Relaxed structures: amorphous C95Si5 at 2.720 g/cm³

A learned potential made each cell by melting and quenching, and DFT then relaxed it at 0 K.

A cell of the glass, at a fixed density (C95Si5), relaxed in r2SCAN+rVV10:
100
Lattice="9.2143 0 0 0 9.2143 0 0 0 9.2143" pbc="T T T"
C 6.648 1.209 0.077
C 7.869 0.776 0.308
Si 5.705 6.41 0.35
C 8.076 5.029 0.464
C 3.955 0.536 0.648
Si 4.171 3.948 0.591
C 2.433 0.32 0.75
C 1.813 1.68 0.662
C 0.24 3.178 0.673
C 7.923 7.338 1.126
C 1.643 3.883 1.226
C 8.362 3.935 1.153
C 7.263 5.964 1.174
C 1.617 6.311 1.192
C 4.624 1.532 1.338
C 6.034 1.708 1.299
C 0.427 1.896 1.385
C 8.377 1.207 1.59
C 4.576 5.412 1.572
C 5.228 7.648 1.569
C 2.263 2.594 1.812
C 3.763 2.625 1.876
C 1.443 5.163 1.938
C 1.878 8.833 1.992
C 1.585 7.498 2.121
C 4.265 6.786 2.221
C 7.176 2.123 2.288
C 7.607 8.169 2.337
C 6.103 8.39 2.335
C 7.672 3.661 2.478
C 6.917 5.196 2.514
C 8.32 0.22 2.734
C 1.164 2.039 2.743
C 5.473 4.903 2.673
C 1.57 0.584 3.196
C 4.082 2.947 3.208
C 1.093 5.375 3.392
C 7.802 5.934 3.429
C 8.055 7.241 3.429
C 3.835 7.165 3.505
C 7.494 1.171 3.623
C 4.925 3.972 3.605
C 1.336 6.928 3.551
C 5.642 8.858 3.55
C 0.209 0.075 3.844
C 8.462 3.7 3.826
C 0.328 2.665 4.047
C 8.864 5.119 3.994
C 4.54 8.226 4.087
C 0.051 7.689 4.226
C 6.443 0.476 4.337
C 2.599 1.114 4.261
C 3.556 2.143 4.257
C 2.66 6.865 4.415
C 1.885 4.582 4.527
C 8.727 1.439 4.572
C 4.966 3.796 5.027
C 2.649 5.497 5.112
C 1.125 3.392 5.223
C 4.157 2.754 5.429
C 9.035 5.571 5.408
C 4.239 8.406 5.43
C 2.017 0.912 5.556
C 9.03 6.942 5.606
C 6.288 0.419 5.686
C 2.947 7.788 5.73
C 7.946 3.447 5.846
C 5.546 4.608 6.042
C 8.269 1.946 6.125
C 0.022 4.28 6.138
C 1.543 2.197 6.249
C 2.099 8.935 6.202
C 5.116 9.068 6.257
C 6.822 4.167 6.575
C 7.254 0.895 6.705
Si 3.235 6.171 6.715
C 3.863 2.686 6.83
C 4.999 5.64 6.83
C 8.646 7.531 6.858
C 0.272 1.921 7.153
C 8.334 8.992 7.171
C 2.606 2.486 7.251
C 5.031 0.209 7.625
C 7.082 5.138 7.603
C 1.683 9.015 7.567
C 0.37 0.462 7.678
C 0.328 4.458 7.663
Si 5.38 3.033 7.823
C 5.967 5.961 7.821
C 6.153 1.202 7.901
C 8.63 6.82 8.052
C 0.508 3.059 8.304
C 8.403 5.324 8.251
Si 1.84 5.588 8.494
C 2 2.72 8.572
C 2.582 8.915 8.574
C 4.052 9.152 8.565
C 8.592 9.11 8.666
C 2.476 4.012 9.188
C 8.491 7.709 9.165

A cell of the glass, at a fixed density (C95Si5), relaxed in r2SCAN+rVV10:
100
Lattice="9.2143 0 0 0 9.2143 0 0 0 9.2143" pbc="T T T"
C 7.066 5.205 0.191
C 4.483 0.615 0.532
C 3.435 5.383 0.629
C 4.854 7.456 0.644
C 2.283 8.783 0.679
C 3.833 8.568 0.978
C 1.554 3.709 1.097
C 9.159 1.74 1.182
C 6.01 2.376 1.212
C 4.329 6.225 1.279
C 0.696 6.725 1.308
C 6.217 8.012 1.29
C 5.44 1.094 1.398
C 2.866 4.362 1.447
C 8.348 0.608 1.636
C 2.226 0.908 1.559
C 1.37 2.151 1.633
C 6.918 5.448 1.642
C 1.653 7.716 1.687
C 0.62 4.422 2.221
C 6.764 6.927 2.226
C 5.969 0.003 2.302
C 6.718 2.971 2.333
C 0.32 5.734 2.305
C 3.695 8.526 2.529
Si 0.132 8.646 2.503
C 6.789 4.41 2.576
C 4.563 6.079 2.618
C 3.018 0.613 2.657
C 3.207 4.144 2.791
C 7.307 0.6 2.861
C 2.512 7.647 2.922
C 7.941 7.434 3.015
C 7.075 2.031 3.34
C 5.593 6.912 3.267
C 5.019 8.431 3.288
Si 2.118 2.745 3.363
C 4.025 5.096 3.427
C 0.644 3.743 3.53
C 8.851 6.331 3.545
C 3.154 1.345 3.841
C 7.764 8.714 3.958
C 6.847 4.797 4.069
C 2.035 7.3 4.205
C 0.522 7.248 4.407
C 0.065 8.758 4.351
C 8.272 5.232 4.527
C 5.924 5.993 4.543
C 6.935 2.432 4.711
C 0.06 4.11 4.667
C 4.617 5.268 4.713
C 4.86 8.967 4.712
C 3.988 0.944 4.841
C 6.512 3.683 4.968
Si 6.633 9.159 5.364
C 2.541 6.864 5.502
C 4.398 4.51 5.834
C 8.103 6.018 5.804
C 6.701 6.539 5.829
C 4.727 7.926 5.82
C 0.526 9.156 5.752
C 1.574 2.3 5.942
C 0.208 6.774 5.853
C 6.82 1.65 6.015
C 0.624 3.557 5.983
C 1.492 6.04 6.016
C 4.02 1.708 6.143
C 2.91 2.697 6.129
C 3.103 4.034 6.111
C 5.691 3.776 6.233
C 1.365 0.926 6.276
C 3.718 7.11 6.287
C 6.121 7.787 6.418
C 1.749 4.683 6.52
C 5.412 2.32 6.635
C 0.341 8.067 6.6
C 7.897 1.96 7.035
C 8.911 3.029 7.042
C 7.368 5.525 7.056
C 6.512 4.396 7.304
C 2.256 0.503 7.407
C 3.552 0.914 7.359
C 3.907 6.573 7.685
C 0.778 8.034 7.949
C 6.055 7.972 7.878
C 2.001 4.782 8.01
C 5.291 2.16 8.121
C 7.877 1.344 8.306
C 0.219 3.116 8.347
C 3.099 5.63 8.438
C 7.728 5.972 8.431
C 4.987 7.294 8.399
C 1.755 8.859 8.445
C 4.403 1.149 8.46
C 6.407 4.16 8.673
C 1.242 3.932 8.853
Si 8.923 7.133 9.038
C 8.801 2.109 9.128
C 5.849 2.946 9.127
Si 7.302 8.896 9.148

A cell of the glass, at a fixed density (C95Si5), relaxed in r2SCAN+rVV10:
100
Lattice="9.2143 0 0 0 9.2143 0 0 0 9.2143" pbc="T T T"
C 1.968 0.468 0.05
C 2.43 3.87 0.115
C 1.42 4.91 0.112
C 4.683 2.15 0.248
C 5.822 1.161 0.287
C 5.651 6.513 0.263
C 0.839 1.064 0.511
C 8.373 2.57 0.492
C 8.892 7.01 0.513
C 7.923 8.127 0.474
C 6.789 4.331 0.608
C 3.738 8.247 0.681
C 2.88 0.024 1.011
C 4.272 2.986 1.343
C 3.047 3.727 1.351
C 1.211 5.409 1.413
C 6.353 0.724 1.466
C 5.129 6.472 1.528
C 0.244 6.439 1.649
C 7.354 8.806 1.609
C 0.733 1.615 1.794
C 8.899 2.56 1.791
C 4.058 7.325 1.754
C 6.405 4.249 2.084
C 2.142 4.598 2.322
C 5.356 2.995 2.357
C 5.362 5.347 2.372
C 2.704 0.294 2.46
C 5.848 1.537 2.627
C 1.734 1.413 2.716
C 3.073 7.058 2.716
C 7.803 8.336 2.834
C 9.066 7.188 2.923
C 2.159 8.152 2.902
C 8.826 3.365 3.024
C 7.554 4.296 3.156
C 1.231 3.768 3.318
C 4.415 4.956 3.261
C 3.018 5.591 3.259
C 0.838 8.242 3.268
Si 4.232 0.809 3.425
C 4.74 3.51 3.641
C 2.044 2.465 3.693
C 3.617 2.523 3.938
Si 6.992 1.602 4.041
C 7.576 5.46 4.047
C 8.678 6.412 4.09
C 7.573 9.05 4.114
Si 0.104 0.516 4.202
C 8.638 2.425 4.241
C 1.22 4.571 4.511
C 2.207 5.478 4.509
C 5.84 3.352 4.723
C 6.621 5.685 5.002
C 4.449 0.032 5.146
C 2.117 1.885 5.115
C 9.059 6.957 5.333
C 3.493 2.376 5.432
Si 6.271 8.647 5.427
C 5.963 2.067 5.537
C 8.903 3.085 5.538
C 2.281 6.435 5.526
C 1.377 0.699 5.572
C 5.94 4.485 5.598
C 1.245 7.386 5.62
C 0.53 4.177 5.683
C 1.958 8.573 5.677
C 4.561 1.413 5.881
C 6.621 6.894 5.89
C 3.481 3.746 6.034
C 4.467 4.694 6.027
C 3.499 6.94 6.009
C 3.414 8.425 6.044
C 8.06 7.079 6.28
C 4.422 6.061 6.433
C 8.322 2.421 6.728
C 6.904 1.941 6.759
C 6.662 4.345 6.917
C 2.421 3.884 7.034
C 1.197 4.633 6.969
C 1.155 0.901 7.051
C 5.668 6.53 7.094
C 4.432 1.105 7.332
C 0.067 1.637 7.541
C 3.499 9.055 7.487
C 7.311 3.249 7.571
C 8.325 7.421 7.596
C 6.369 5.389 7.693
Si 6.322 0.491 7.794
C 2.138 0.339 7.901
C 2.946 3.253 8.181
C 0.748 5.362 8.16
C 4.017 2.247 8.254
C 5.185 7.27 8.334
C 9.155 6.553 8.403
C 7.595 8.374 8.352
C 4.113 8.106 8.531
C 9.145 1.68 8.904
C 7.447 3.367 9.065
C 6.382 5.405 9.072

A cell of the glass, at a fixed density (C95Si5), relaxed in r2SCAN+rVV10:
100
Lattice="9.2143 0 0 0 9.2143 0 0 0 9.2143" pbc="T T T"
C 8.211 5 0.052
C 6.727 5.24 0.063
C 1.15 8.223 0.08
C 6.026 3.854 0.195
C 4.843 7.06 0.214
C 7.486 9.074 0.267
C 9.013 2.322 0.402
C 1.62 0.219 0.491
C 3.252 5.099 0.492
C 0.781 3.402 0.569
C 4.885 0.415 0.65
C 6.226 2.576 0.661
C 6.29 6.717 0.776
Si 9.035 7.248 0.805
C 2.285 2.774 0.939
C 3.688 6.447 1.112
C 0.967 5.793 1.192
C 9.192 4.592 1.27
C 3.177 3.9 1.446
C 7.608 0.5 1.591
C 8.424 1.801 1.611
C 6.916 1.923 1.796
Si 1.907 1.164 2.169
C 2.964 6.882 2.261
C 6.156 6.962 2.273
Si 4.522 0.619 2.386
C 1.587 6.459 2.4
C 8.742 7.723 2.544
C 3.768 3.901 2.628
C 8.54 4.325 2.582
C 0.185 1.894 2.753
C 5.507 8.215 2.903
C 5.968 1.891 2.99
C 7.967 8.944 2.958
C 7.352 4.806 3.141
C 6.47 5.953 3.177
C 8.955 3.189 3.349
C 0.598 7.205 3.26
C 8.905 0.794 3.705
C 4.387 3.889 3.798
Si 3.747 7.693 3.79
C 6.577 8.8 3.883
C 5.653 3.068 3.98
C 1.036 0.202 4.151
C 6.465 1.09 4.233
C 6.963 3.925 4.32
C 8.069 2.947 4.418
C 7.857 1.585 4.461
C 5.91 5.918 4.53
C 0.839 7.935 4.587
C 3.61 4.311 5.034
C 4.692 6.583 5.022
C 4.042 1.388 5.081
C 5.462 1.955 5.091
C 2.789 1.978 5.221
C 2.155 7.596 5.198
C 6.53 4.965 5.311
C 4.012 9.193 5.253
C 1.719 0.862 5.404
C 2.627 3.419 5.401
Si 5.607 8.163 5.407
C 2.221 6.235 5.619
C 8.96 7.927 5.742
C 3.639 5.7 5.768
C 2.684 8.882 5.976
C 1.219 5.356 6.125
C 1.608 3.978 6.22
C 8.741 0.027 6.292
C 0.551 1.046 6.348
C 5.701 2.237 6.573
C 6.286 4.768 6.683
C 8.463 6.898 6.658
C 9.174 5.709 6.867
C 6.461 8.388 7.02
C 7.59 0.137 7.096
C 5.729 3.561 7.078
C 0.406 2.064 7.298
C 1.148 3.282 7.344
C 3.617 5.861 7.389
C 2.582 8.944 7.544
C 5.175 1.34 7.638
C 7.174 7.153 7.633
C 5.259 9.033 7.737
C 6.285 5.836 7.782
C 8.993 4.968 8.12
C 2.355 6.458 8.085
C 4.86 6.178 8.19
C 1.969 7.779 8.16
C 4.925 3.695 8.337
C 7.85 0.647 8.377
C 8.753 1.758 8.422
C 4.098 4.909 8.446
C 4.237 2.354 8.477
C 1.005 4.193 8.52
C 2.426 0.76 8.604
C 2.885 2.057 8.908
C 4.873 8.55 9.035
C 1.874 5.418 9.126
C 5.31 1.646 9.209
C 7.361 7.573 9.206

A cell of the glass, at a fixed density (C95Si5), relaxed in r2SCAN+rVV10:
100
Lattice="9.2143 0 0 0 9.2143 0 0 0 9.2143" pbc="T T T"
C 6.767 9.049 0.041
C 1.044 1.166 0.111
Si 5.204 5.694 0.148
C 8.352 2.873 0.246
C 2.775 8.885 0.175
C 5.244 1.812 0.277
C 2.897 4.77 0.487
C 4.091 4.021 0.674
C 2.772 6.041 0.905
C 1.386 6.312 0.947
C 3.984 6.919 0.892
Si 7.23 5.316 0.974
C 1.11 3.451 1.096
C 8.274 6.905 1.108
C 1.789 1.277 1.391
C 2.594 0.054 1.549
C 9.032 3.191 1.524
C 6.759 8.831 1.466
C 5.648 1.839 1.63
C 0.447 6.954 1.723
C 1.979 2.554 1.811
C 4.637 4.114 1.994
C 7.469 7.767 1.97
C 6.155 0.68 2.229
C 5.595 3.145 2.267
C 3.873 7.345 2.371
C 3.045 8.494 2.607
C 7.118 5.002 2.735
C 8.852 2.844 2.89
C 0.326 7.398 3.001
C 6.614 3.69 3.119
C 2.254 2.999 3.184
C 4.046 4.889 3.161
C 8.039 7.309 3.276
C 2.652 4.409 3.425
C 3.945 6.406 3.422
C 6.233 0.616 3.631
C 7.668 2.862 3.613
C 7.772 5.846 3.57
C 3.009 1.922 3.807
C 0.825 2.816 3.799
C 2.085 0.874 3.992
C 2.397 8.685 3.99
C 4.293 1.992 4.143
C 0.88 1.398 4.218
C 1.719 4.997 4.212
C 1.135 7.712 4.191
C 7.303 0.177 4.36
C 5.043 0.814 4.42
Si 5.031 3.757 4.483
C 7.81 8.072 4.518
C 3.338 6.783 4.712
C 0.826 3.949 4.827
C 1.887 6.367 4.836
C 7.395 2.394 4.927
C 7.993 5.46 4.938
C 3.326 8.274 5.139
C 0.074 8.37 5.14
C 4.714 8.846 5.098
C 0.12 0.712 5.236
C 7.866 1.083 5.352
C 8.774 4.447 5.418
C 6.796 7.398 5.436
C 6.284 2.872 5.536
C 5.553 7.868 5.793
C 7.182 6.116 5.869
C 3.996 4.01 5.974
C 1.545 6.143 6.272
C 9.155 7.964 6.523
C 0.798 1.149 6.558
Si 1.032 3.087 6.592
C 2.922 8.581 6.609
C 5.64 2.311 6.657
C 8.64 3.99 6.744
C 7.577 0.861 6.797
C 4.332 2.936 6.84
Si 2.876 5.074 6.834
C 4.938 7.18 6.929
C 0.527 6.795 6.979
C 1.91 0.236 7.117
C 6.752 5.502 7.067
C 8.228 8.806 7.285
C 6.277 1.289 7.36
C 8.838 1.139 7.522
C 3.778 7.837 7.534
C 7.592 4.402 7.572
C 5.588 6.119 7.613
C 2.254 3.595 7.897
C 3.493 2.815 7.97
C 0.131 6.422 8.281
C 1.893 0.35 8.529
C 7.713 8.312 8.488
C 5.986 0.871 8.672
C 9.063 1.747 8.832
C 7.638 3.964 8.957
C 8.413 7.235 8.953
C 3.618 7.908 8.962
C 4.294 2.781 9.131
C 1.638 4.223 9.145
C 0.84 5.515 9.108
